Relaxed structures: amorphous As42Te58

A learned potential made each cell by melting and quenching, and DFT then relaxed it at 0 K.

A cell of the glass, with its volume free (As42Te58), relaxed in r2SCAN+rVV10:
100
Lattice="14.7416 0 0 0 14.7416 0 0 0 14.7416" pbc="T T T"
Te 3.049 4.931 0.104
As 11.61 13.856 0.075
Te 5.649 1.502 0.47
Te 5.044 12.742 0.477
As 12.809 1.262 0.574
Te 6.918 8.636 0.667
As 1.259 10.91 0.72
Te 1.526 8.243 0.8
As 8.453 11.903 1.072
Te 2.023 2.75 1.513
Te 9.147 6.159 1.634
Te 9.602 14.193 1.793
As 14.288 3.576 1.909
Te 10.324 10.389 2.043
As 11.516 5.171 2.061
As 13.898 11.06 2.089
Te 10.542 2.71 2.322
As 14.076 8.516 2.324
Te 14.423 14.584 2.49
As 3.376 5.549 2.684
Te 2.76 11.566 2.741
Te 6.887 1.004 2.904
Te 4.143 8.216 3.027
Te 5.902 4.816 3.067
As 6.594 7.302 3.686
Te 0.043 5.482 3.753
As 11.856 8.029 4.04
Te 6.798 10.685 4.004
As 0.422 11.374 4.209
As 12.191 5.605 4.419
As 0.605 8.861 4.405
Te 12.681 14.698 4.633
Te 5.052 1.941 4.848
Te 3.069 0.009 4.91
Te 10.731 2.512 5.098
As 9.628 8.223 5.136
Te 9.708 10.881 5.062
As 1.249 1.887 5.393
Te 8.96 4.887 5.417
As 3.925 8.476 5.83
Te 4.732 10.992 5.839
As 3.062 4.896 5.922
As 13.326 8.612 5.959
Te 12.56 11.122 5.955
As 6.154 7.465 6.131
Te 7.862 14.003 6.289
As 14.729 14.71 6.365
As 5.264 5.334 7.046
As 2.683 2.792 7.268
Te 7.444 1.762 7.385
Te 13.604 3.627 7.416
As 10.598 5.527 7.388
Te 1.466 6.362 7.432
Te 10.329 8.152 7.655
As 13.442 1.095 8.162
Te 2.204 11.976 8.176
As 6.483 13.057 8.318
As 6.94 10.601 8.49
Te 10.401 13.558 8.706
Te 9.976 2.067 8.807
As 1.088 3.966 8.795
Te 4.242 6.983 8.842
As 13.731 9.82 9.354
Te 14.517 12.382 9.401
Te 9.341 4.72 9.527
Te 7.009 7.399 9.69
Te 0.743 1.13 9.809
As 5.873 3.146 9.978
Te 4.778 0.759 10.065
As 8.18 13.51 10.107
As 5.085 10.26 10.155
Te 1.275 8.899 10.344
As 3.765 12.376 10.313
As 8.596 11.092 10.384
Te 10.734 7.902 10.92
Te 13.55 5.748 10.992
Te 11.897 13.772 11.131
Te 3.772 4.231 11.152
As 12.154 10.071 11.307
As 13.495 2.043 11.654
Te 7.743 2.799 11.902
As 6.725 10.711 11.99
As 6.699 6.571 12.176
Te 2.214 11.418 12.234
Te 3.389 1.637 12.389
As 0.253 3.947 12.37
As 0.358 7.438 12.356
Te 4.196 7.253 12.668
Te 6.601 13.184 12.908
As 10.224 0.075 12.973
As 8.218 8.407 13.1
Te 14.332 0.2 13.32
Te 11.084 2.544 13.348
Te 13.575 9.32 13.374
Te 10.141 6.702 13.74
Te 10.066 11.086 13.915
Te 2.742 13.676 13.955
Te 4.631 9.63 14.126
Te 6.715 3.893 14.191
Te 13.673 4.942 14.442

A cell of the glass, with its volume free (As42Te58), relaxed in r2SCAN+rVV10:
100
Lattice="14.7057 0 0 0 14.7057 0 0 0 14.7057" pbc="T T T"
Te 13.702 3.09 0.065
Te 8.89 4.243 0.284
Te 10.934 8.225 0.365
Te 6.285 12.245 0.715
Te 11.969 10.841 1.072
As 0.442 14.504 1.17
Te 5.828 6.376 1.35
As 12.5 5.034 1.402
Te 9.375 11.777 1.443
As 1.892 5.524 1.518
Te 2.173 9.368 1.521
Te 5.788 2.2 1.937
Te 12.747 13.857 2.009
As 9.43 2.39 2.107
As 4.238 13.113 2.15
As 0.097 2.051 2.233
As 2.349 3.185 2.152
As 6.01 10.078 2.211
As 8.145 5.655 2.374
Te 14.021 8.307 2.714
As 14.485 5.701 2.807
As 1.514 13.274 3.046
As 8.336 9.889 3.155
Te 11.631 3.371 3.343
As 5.132 0.279 3.58
As 4.587 6.977 3.61
Te 8.765 14.223 3.58
As 7.762 3.484 3.668
Te 11.441 7.544 3.798
As 4.906 11.495 3.951
Te 2.469 10.365 4.151
Te 2.581 0.625 4.329
Te 2.276 3.906 4.705
As 4.756 4.748 4.777
Te 6.894 7.532 4.787
As 10.209 12.373 4.83
Te 14.136 13.202 4.773
As 8.101 11.194 5.263
Te 13.782 1.208 5.602
Te 9.794 4.417 5.553
Te 7.694 0.898 5.79
As 2.789 8.265 5.885
As 14.316 6.126 6.073
Te 13.399 9.687 6.201
As 12.153 7.323 6.31
As 10.233 1.247 6.412
Te 9.133 9.442 6.945
Te 1.303 12.564 6.975
Te 13.434 3.812 7.088
Te 4.16 5.627 7.2
Te 4.599 13.116 7.159
Te 10.604 13.336 7.24
As 6.188 7.371 7.374
Te 4.516 9.503 7.441
As 1.006 9.182 7.475
Te 7.733 4.461 7.628
As 7.25 13.226 7.689
Te 0.801 0.431 8.22
As 0.495 6.911 8.249
As 4.417 0.796 8.319
As 9.709 1.739 8.789
Te 0.958 3.292 8.835
As 9.968 4.196 9.037
Te 12.904 10.414 9.016
Te 7.371 10.788 9.14
Te 9.407 7.366 9.526
Te 6.682 0.271 9.616
Te 11.991 0.723 9.56
Te 13.129 7.564 9.734
As 2.834 0.055 10.093
Te 13.078 4.584 10.361
Te 4.678 3.655 10.564
As 9.859 11.158 10.64
Te 2.706 6.777 10.74
Te 6.896 7.456 10.651
Te 14.196 12.945 10.718
As 1.454 9.079 10.944
As 3.266 10.779 10.959
As 2.458 2.272 11.237
As 6.364 11.856 11.45
Te 9.217 3.758 11.506
As 10.388 8.844 11.516
As 8.879 14.287 11.893
As 12.118 1.72 11.986
Te 12.457 11.235 12.023
Te 14.458 0.491 12.369
Te 5.214 9.693 12.393
Te 11.366 5.36 12.451
As 8.536 11.918 12.617
Te 4.727 14.123 12.859
Te 2.322 12.071 13.01
Te 5.11 4.711 13.098
As 3.39 6.731 13.277
Te 8.658 8.297 13.411
Te 7.238 0.777 13.546
Te 0.762 9.35 13.534
Te 14.132 6.802 13.642
Te 10.756 0.135 13.652
Te 3.314 1.586 13.804
As 1.497 5.158 13.795

A cell of the glass, with its volume free (As42Te58), relaxed in r2SCAN+rVV10:
100
Lattice="14.7634 0 0 0 14.7634 0 0 0 14.7634" pbc="T T T"
Te 6.39 8.623 0.301
As 11.339 10.333 0.374
Te 14.684 12.463 0.493
Te 4.491 13.113 0.589
As 12.541 4.165 0.727
Te 7.982 12.027 1.011
Te 0.02 2.737 1.09
Te 9.126 5.529 1.28
As 12.912 8.644 1.29
Te 10.777 2.339 1.444
As 6.61 6.245 1.418
Te 2.918 9.806 1.845
As 9.384 9.852 1.841
As 3.39 7.228 1.945
As 4.507 3.716 2.313
As 13.362 0.856 2.354
Te 0.975 6.261 2.408
Te 2.867 1.599 2.537
Te 6.859 2.519 2.529
As 5.241 14.336 2.859
As 14.01 10.124 2.995
Te 0.531 13.878 2.965
As 12.642 5.115 3.076
Te 10.757 6.991 3.077
As 12.324 11.984 3.189
Te 9.358 14.591 3.177
As 7.309 12.885 3.378
Te 4.977 10.497 3.598
As 11.277 3.251 3.95
Te 6.734 7.119 3.882
As 3.617 12.721 3.914
Te 10.302 10.66 4.181
As 4.13 7.008 4.323
As 13.394 2.051 4.55
As 1.834 3.817 4.555
As 4.205 4.567 4.646
As 0.855 7.442 4.798
Te 13.179 8.49 4.95
As 7.156 2.662 5.114
As 9.276 1.213 5.417
As 13.391 12.606 5.374
Te 2.709 1.671 5.874
Te 12.34 0.163 6.118
Te 5.949 0.481 6.113
Te 1.828 10.876 6.415
Te 0.809 5.378 6.456
Te 7.955 9.836 6.465
Te 3.924 12.816 6.545
As 8.249 13.986 6.541
Te 9.572 7.458 6.577
Te 11.537 4.883 6.693
Te 11.609 11.679 7.197
Te 5.531 8.881 7.377
Te 2.23 8.302 7.537
Te 8.756 4.348 7.878
As 13.566 10.315 8.336
Te 5.951 4.745 8.548
Te 3.076 2.45 8.563
Te 12.72 6.602 8.553
Te 0.424 12.348 8.644
Te 13.751 2.42 8.712
As 1.056 0.843 8.842
Te 10.058 1.97 8.873
As 8.689 14.436 8.929
As 10.602 8.117 8.972
Te 8.067 10.985 9.489
Te 6.226 0.098 9.677
As 6.173 9.157 9.944
Te 2.357 8.897 10.257
As 4.248 10.704 10.268
Te 14.651 4.557 10.395
Te 8.954 6.936 10.697
Te 12.344 10.041 10.72
Te 13.531 13.568 10.729
As 5.637 3.756 10.954
As 3.536 5.187 11.069
As 0.727 0.538 11.292
As 10.677 5.138 11.628
As 10.475 0.687 11.689
As 8.289 1.925 11.811
Te 2.843 13.842 11.808
Te 1.891 3.323 11.95
As 6.201 13.715 12.072
Te 8.183 11.968 12.152
Te 14.345 11.222 12.384
Te 12.182 2.443 12.572
Te 14.089 6.631 12.75
Te 6.858 5.135 12.883
As 5.129 8.021 12.867
Te 3.878 10.381 12.892
As 9.14 3.852 13.166
Te 10.307 8.811 13.189
Te 3.336 6.186 13.511
As 7.21 0.605 13.663
As 11.559 6.492 13.662
Te 10.688 13.704 13.785
Te 5.005 2.081 13.867
Te 13.257 0.042 14.115
Te 0.149 8.907 14.241
As 3.078 0.279 14.255

A cell of the glass, with its volume free (As42Te58), relaxed in r2SCAN+rVV10:
100
Lattice="14.8052 0 0 0 14.8052 0 0 0 14.8052" pbc="T T T"
Te 3.563 0.892 0.076
As 7.176 10.951 0.07
Te 13.654 11.811 0.252
As 8.407 4.808 0.431
Te 12.195 5.611 0.542
Te 11.203 10.481 0.496
As 8.54 8.979 0.625
Te 7.838 1.294 0.848
As 11.452 2.712 0.838
Te 1.237 14.388 0.772
Te 1.945 4.534 0.92
As 6.394 7.765 0.976
Te 5.032 13.753 1.491
As 3.689 10.31 1.712
As 4.369 5.04 1.898
Te 1.489 8.854 1.925
As 9.315 3.123 2.034
Te 12.388 0.653 2.23
Te 9.419 13.988 2.162
As 7.363 5.945 2.361
Te 0.205 1.755 2.475
Te 7.096 11.366 2.677
As 5.544 9.11 2.932
Te 9.573 6.96 3.229
Te 5.203 2.915 3.258
Te 12.487 8.786 3.581
Te 3.251 12.001 3.683
Te 3.518 6.738 3.788
Te 14.541 12.243 4.217
Te 0.01 4.162 4.448
As 12.374 5.184 4.594
Te 11.979 11.285 4.67
Te 6.347 0.068 4.885
Te 9.154 0.083 4.87
Te 2.555 0.559 5.211
As 2.435 10.001 5.238
As 11.557 2.92 5.334
Te 5.895 6.481 5.327
As 14.254 8.081 5.439
Te 8.977 3.252 5.694
Te 5.073 3.892 5.828
As 0.022 0.68 5.943
Te 8.991 5.987 6.248
As 5.554 12.044 6.275
As 8.008 11.54 6.39
As 0.888 11.491 6.504
As 0.2 2.971 6.856
Te 12.911 6.326 6.889
Te 2.1 6.943 7.039
Te 4.407 9.756 6.99
As 13.889 9.865 7.136
Te 7.752 9.116 7.167
Te 11.333 13.613 7.204
As 5.978 0.746 7.442
As 3.509 1.343 7.554
Te 12.527 2.963 7.774
Te 10.451 8.86 7.857
As 5.584 13.32 8.447
Te 0.139 0.017 8.507
As 3.852 5.852 8.623
As 7.876 12.509 8.739
As 2.644 14.131 8.717
Te 7.697 5.516 8.816
Te 9.351 14.735 8.786
Te 0.466 8.505 8.988
As 12.7 12.362 9.174
As 2.959 10.785 9.784
Te 10.592 10.824 9.826
Te 9.431 3.719 9.904
As 4.892 7.676 9.961
Te 2.096 4.704 10.234
Te 7.144 10.749 10.644
Te 4.812 2.025 10.707
Te 12.095 6.793 10.723
As 3.052 0.051 11.105
Te 7.124 0.536 11.057
Te 12.041 13.997 11.144
As 2.997 8.719 11.161
Te 14.187 10.363 11.248
As 4.832 11.818 11.188
As 1.397 12.021 11.318
Te 5.694 5.906 11.741
Te 1.06 1.64 11.834
As 12.351 3.28 11.913
As 10.577 4.98 11.928
As 14.251 6.512 12.33
As 3.464 4.715 12.478
As 4.463 9.933 12.804
As 11.485 9.08 12.935
Te 14.262 14.442 12.979
Te 9.061 7.974 13.062
Te 10.658 1.797 13.322
As 13.792 4.37 13.628
Te 6.362 14.001 13.607
Te 2.55 11.534 13.719
Te 2.373 6.633 13.976
Te 8.955 12.688 14.015
As 13.239 7.811 14.206
Te 6.276 3.504 14.372
As 0.383 9.7 14.426

A cell of the glass, with its volume free (As42Te58), relaxed in r2SCAN+rVV10:
100
Lattice="14.8925 0 0 0 14.8925 0 0 0 14.8925" pbc="T T T"
Te 8.468 2.497 0.052
Te 3.237 9.657 0.675
Te 14.425 14.454 0.686
As 4.965 11.686 0.894
As 5.859 7.976 1.034
Te 9.56 5.576 1.178
Te 8.031 13.852 1.247
Te 12.007 6.982 1.504
As 2.589 3.207 1.624
Te 11.79 11.106 1.589
Te 2.679 14.046 1.713
Te 8.453 8.036 1.762
Te 0.047 3.883 1.934
Te 0.052 8.387 2.091
Te 10.751 1.896 2.343
Te 14.15 12.179 2.431
As 8.126 1.311 2.561
Te 4.955 6.061 2.599
As 2.163 9.817 3.075
Te 8.414 11.812 3.082
Te 5.842 10.766 3.204
As 2.621 1.327 3.256
Te 5.136 1.927 3.522
As 10.6 4.12 3.834
Te 8.03 4.206 4.445
As 2.552 7.728 4.427
As 5.022 7.557 4.739
As 10.923 7.606 4.78
Te 1.337 4.234 4.95
As 14.449 0.565 5.025
Te 12.135 9.941 4.972
Te 14.195 6.141 5.092
Te 8.516 8.588 5.154
Te 5.638 14.351 5.2
Te 8.336 0.134 5.314
Te 1.469 13.624 5.368
Te 11.792 2.939 5.92
Te 5.037 5.403 6.289
As 8.438 2.626 6.543
Te 1.75 9.146 6.513
As 14.336 12.307 6.512
As 0.287 2.354 6.616
As 4.238 10.167 6.797
As 13.111 14.45 6.896
Te 2.681 1.46 7.092
As 12.923 5.024 7.061
As 11.111 6.758 7.141
Te 6.555 12.233 7.167
As 2.667 5.759 7.389
As 11.579 10.369 7.491
Te 6.221 1.866 7.713
Te 9.107 9.414 7.803
As 12.84 8.334 8.049
As 4.229 12.123 8.347
Te 8.119 5.25 8.384
Te 5.505 8.502 8.494
Te 0.277 11.516 8.839
Te 2.672 3.577 8.901
Te 14.201 0.474 9.139
As 10.633 13.689 9.128
Te 10.581 1.418 9.282
As 1.465 13.841 9.358
As 6.082 3.848 9.475
Te 3.274 7.133 9.653
Te 10.367 4.828 9.927
Te 0.39 5.936 10.046
As 8.326 13.596 9.956
As 5.175 10.876 10.282
Te 4.475 0.762 10.514
Te 12.089 8.404 10.564
Te 8.708 11.129 10.846
As 6.778 1.954 10.992
As 11.972 13.046 11.128
As 14.628 8.2 11.248
Te 2.841 10.293 11.416
As 10.204 1.434 11.876
Te 6.268 7.338 11.921
Te 5.388 13.213 11.986
Te 1.161 14.005 11.991
As 9.225 5.134 12.247
As 12.357 0.329 12.265
Te 0.242 3.916 12.252
As 8.677 14.394 12.295
Te 8.911 7.737 12.563
As 10.178 12.432 12.71
As 2.855 3.709 12.764
As 3.009 12.438 12.971
Te 11.662 4.598 13.165
Te 6.09 2.794 13.425
As 14.569 7.177 13.523
As 12.11 7.156 13.774
Te 12.516 10.447 13.925
Te 6.618 10.998 13.905
Te 3.163 6.026 14.08
As 5.794 6.117 14.186
As 2.272 1.895 14.438
Te 13.934 2.541 14.637
As 0.035 9.405 14.569
Te 11.672 14.428 14.69
Te 4.5 0.504 14.819

A cell of the glass, with its volume free (As42Te58), relaxed in r2SCAN+rVV10:
100
Lattice="14.8625 0 0 0 14.8625 0 0 0 14.8625" pbc="T T T"
Te 5.874 8.603 0.134
Te 9.009 10.181 0.254
Te 11.687 10.805 0.418
Te 3.543 2.72 0.581
As 0.084 11.734 0.833
Te 7.745 1.541 0.976
As 9.092 7.333 1.396
As 4.88 13.991 1.428
As 4.082 11.666 1.589
Te 7.844 12.189 1.777
Te 14.424 2.853 1.944
Te 9.6 4.638 1.863
As 0.217 9.487 1.944
Te 12.017 14.333 1.899
As 11.911 2.073 2.239
Te 5.548 2.551 2.431
Te 11.464 6.902 2.398
As 0.753 13.556 2.368
Te 3.398 7.598 2.729
Te 1.214 5.845 2.891
Te 12.53 9.664 2.881
As 6.573 5.685 3.337
As 7.588 7.991 3.293
As 2.522 12.246 3.486
Te 13.497 13.295 4.014
Te 8.473 4.239 4.417
Te 9.426 10.448 4.712
As 12.752 4.679 4.822
As 0.46 1.843 4.876
Te 11.595 2.284 4.87
As 2.724 2.903 4.91
Te 1 10.249 4.949
Te 3.542 14.208 4.911
Te 5.074 10.249 4.975
As 9.288 7.845 5.085
Te 6.776 14.269 5.05
As 3.059 8.572 5.167
Te 9.673 14.268 5.177
As 1.771 5.144 5.379
Te 14.005 8.087 5.448
Te 5.064 5.637 5.519
As 14.644 3.857 6.111
Te 11.5 11.42 6.543
Te 6.369 3.47 6.767
As 0.98 0.636 7.043
Te 11.545 5.691 6.961
Te 7.564 7.628 7.086
As 3.011 2.076 7.267
As 12.41 9.066 7.355
Te 14.111 12.56 7.378
Te 2.869 12.883 7.479
Te 4.913 10.921 7.619
As 6.424 14.159 7.647
As 9.898 14.286 7.791
Te 10.235 3.526 8.02
As 8.179 12.489 8.127
As 8.074 1.049 8.256
As 0.929 2.59 8.551
Te 14.501 10.16 8.716
Te 2.837 5.696 8.95
Te 9.065 8.995 9.002
Te 6.873 4.464 9.329
As 10.105 6.813 10.125
As 12.449 7.668 10.138
Te 2.03 11.84 10.333
Te 2.193 1.031 10.353
Te 4.403 3.928 10.433
As 0.419 13.896 10.441
As 12.755 1.402 10.528
As 12.386 12.45 10.528
As 8.074 12.924 10.563
As 8.22 0.558 10.704
Te 1.386 7.239 10.723
As 10.973 14.522 10.805
Te 11.083 3.449 10.878
As 5.583 12.966 10.877
Te 13.917 5.649 11.04
Te 5.674 8.214 11.093
Te 10.55 10.728 11.447
Te 5.73 0.579 11.755
As 7.032 6.2 12.08
As 12.185 8.838 12.298
Te 14.639 9.865 12.392
Te 0.744 2.922 12.733
Te 9.431 7.13 12.676
As 13.488 1.298 12.919
As 0.022 14.12 12.871
As 12.9 12.638 12.97
As 4.001 8.491 13.087
Te 5.677 11.587 13.136
Te 10.835 14.333 13.433
Te 8.201 2.886 13.486
Te 3.629 5.982 13.831
Te 11.044 3.577 13.909
As 6.199 6.029 14.447
Te 2.371 11.634 14.415
Te 13.996 4.496 14.529
Te 0.053 8.098 14.542
As 6.715 13.589 14.647
Te 2.962 0.022 14.725
